Relaxed structures from a DFT study of a free-standing (111) film of 5 cation layers cut from polar orthorhombic (Pca21) Hf0.5Zr0.5O2; polar axis c, Hf and Zr in alternate planes, with 2 × (F⁻ added on the positive face and O replaced by F on the negative face) per 45 Å² cell

They can include metastable forms, forms that only their symmetry keeps from distorting, and reference structures, such as a clean host or a free molecule. Many lattices were held, and may come from another functional. Learned potentials proposed many of the starting structures, and made any amorphous part.

A film (4 F, 10 Hf, 38 O and 10 Zr atoms), relaxed in r2SCAN+rVV10:
62
Lattice="7.1419 0 0 3.5415 6.3552 0 0 0 28.2" pbc="T T F"
F 8.023 3.241 7.008
F 5.642 4.992 7.226
O 9.001 5.706 7.494
O 3.869 2.755 7.573
O 7.474 0.76 7.841
Zr 3.644 4.828 8.081
Hf 5.453 1.365 8.315
Zr 1.998 1.855 8.291
Hf 7.394 4.731 8.418
O 3.487 0.445 8.699
O 6.253 3.097 9.059
O 9.161 3.767 9.165
O 4.41 5.208 9.835
O 5.649 0.59 10.129
O 1.674 1.418 10.268
O 7.366 4.883 10.497
O 3.885 2.657 10.68
Zr 3.572 0.624 11.074
Zr 5.508 3.783 11.107
Hf 7.323 0.328 11.338
Hf 8.915 3.446 11.298
O 7.03 2.398 11.727
O 2.822 4.983 12.033
O 5.577 5.746 12.066
O 4.688 0.778 12.707
O 2.351 2.12 12.724
O 5.186 3.393 13.181
O 7.824 4.296 13.213
O 7.368 0.411 13.495
Zr 7.111 2.499 13.941
Zr 9.02 5.711 13.991
Hf 3.674 2.178 14.224
Hf 5.275 5.341 14.151
O 3.447 4.273 14.72
O 3.176 0.257 14.782
O 5.6 1.347 15.012
O 1.52 2.434 15.27
O 6.259 3.988 15.426
O 8.758 5.328 16.125
O 4.47 6.07 16.114
O 3.778 2.298 16.508
Zr 3.468 4.403 16.841
Zr 1.859 1.297 16.925
Hf 5.3 0.928 16.982
Hf 7.176 4.199 17.161
O 6.896 2.13 17.379
O 7.037 6.274 17.76
O 1.898 3.38 17.904
O 5.18 4.182 18.084
O 9.955 6.006 18.291
O 1.629 1.054 19.073
F 4.513 1.781 19.058
O 7.278 4.33 19.506
Zr 3.428 0.016 19.925
Hf 8.74 2.914 19.891
Zr 5.357 3.531 19.978
Hf 10.555 6.287 20.128
O 3.292 4.055 20.251
O 6.885 2.076 20.583
O 5.311 5.447 20.794
O 8.7 6.259 20.863
F 2.777 1.68 21.192

A film (4 F, 10 Hf, 38 O and 10 Zr atoms), relaxed in r2SCAN+rVV10:
62
Lattice="7.1419 0 0 3.5415 6.3552 0 0 0 28.8" pbc="T T F"
F 8.026 3.242 7.007
F 5.648 4.989 7.225
O 9.002 5.707 7.484
O 3.872 2.754 7.565
O 7.478 0.759 7.83
Zr 3.646 4.828 8.072
Hf 5.456 1.366 8.304
Zr 2 1.854 8.29
Hf 7.401 4.733 8.418
O 3.49 0.445 8.701
O 6.261 3.095 9.058
O 9.165 3.769 9.163
O 4.414 5.205 9.825
O 5.657 0.58 10.11
O 1.669 1.415 10.262
O 7.372 4.879 10.5
O 3.899 2.651 10.649
Zr 3.581 0.629 11.071
Zr 5.512 3.779 11.088
Hf 7.311 0.318 11.336
Hf 8.922 3.436 11.297
O 7.035 2.389 11.732
O 2.831 4.969 12.024
O 5.578 5.738 12.049
O 4.774 0.793 12.667
O 2.41 2.079 12.684
O 5.184 3.387 13.182
O 7.857 4.248 13.215
O 0.227 0.397 13.507
Zr 7.083 2.472 13.934
Zr 8.983 5.719 13.998
Hf 5.284 5.329 14.121
Hf 3.682 2.151 14.218
O 3.28 0.176 14.64
O 3.422 4.26 14.704
O 5.598 1.364 15.071
O 1.545 2.364 15.237
O 6.277 3.967 15.425
O 4.575 6.032 16.068
O 8.738 5.352 16.168
O 3.717 2.257 16.543
Zr 3.476 4.393 16.785
Zr 1.786 1.326 16.939
Hf 5.267 0.914 17.071
Hf 7.115 4.243 17.179
O 6.952 2.126 17.421
O 6.903 6.318 17.701
O 9.015 3.513 17.963
O 5.117 3.974 18.056
O 10.208 5.967 18.177
O 1.674 1.268 19.232
O 5.045 1.248 19.312
O 7.164 4.527 19.505
Zr 3.284 0.153 19.914
Hf 7.013 0.343 19.942
Hf 8.72 3.25 19.95
Zr 5.275 3.389 19.964
O 4.919 5.428 20.513
O 3.418 2.925 20.571
O 7.013 2.296 20.737
F 9.284 5.248 20.736
F 3.697 0.309 21.793

A film (4 F, 10 Hf, 38 O and 10 Zr atoms), relaxed in r2SCAN+rVV10:
62
Lattice="7.1419 0 0 3.5415 6.3552 0 0 0 28.1" pbc="T T F"
F 8.033 3.242 6.978
F 5.647 5 7.193
O 3.876 2.757 7.546
O 9.013 5.71 7.466
O 7.48 0.769 7.826
Zr 3.652 4.83 8.052
Hf 5.459 1.369 8.285
Zr 2.009 1.859 8.27
Hf 7.401 4.732 8.385
O 3.495 0.448 8.663
O 6.246 3.108 9.023
O 9.168 3.768 9.136
O 4.406 5.214 9.807
O 5.643 0.616 10.114
O 1.702 1.422 10.256
O 7.374 4.892 10.461
O 3.871 2.668 10.704
Zr 3.586 0.614 11.046
Zr 5.514 3.796 11.08
Hf 7.335 0.35 11.308
Hf 8.925 3.461 11.285
O 7.039 2.427 11.677
O 2.805 5.02 12.004
O 5.576 5.765 12.031
O 4.617 0.787 12.728
O 2.274 2.212 12.797
O 5.204 3.4 13.132
O 7.768 4.386 13.223
O 7.368 0.447 13.444
Zr 7.114 2.541 13.914
Zr 9.069 5.726 13.99
Hf 5.269 5.366 14.124
Hf 3.729 2.204 14.199
O 3.448 4.278 14.65
O 3.006 0.39 14.854
O 5.608 1.342 14.996
O 8.502 2.605 15.381
O 6.185 4.01 15.394
O 8.764 5.33 16.089
O 4.379 6.09 16.058
O 3.788 2.303 16.42
Zr 1.88 1.267 16.817
Zr 3.484 4.383 16.802
Hf 5.292 0.929 17.038
Hf 7.233 4.111 17.067
O 6.894 2.098 17.425
O 7.002 6.181 17.642
O 1.961 3.313 17.869
O 5.203 4.167 18.006
O 9.942 5.92 18.288
O 1.639 0.957 18.974
O 4.547 1.647 19.048
O 7.347 4.281 19.471
Zr 6.966 6.349 19.73
Hf 1.664 2.862 19.829
Zr 5.361 3.359 19.83
Hf 3.572 6.253 20.047
O 3.305 4.017 20.252
O 6.972 1.956 20.556
O 5.345 5.399 20.664
F 8.778 6.145 20.92
F 2.782 1.561 21.122
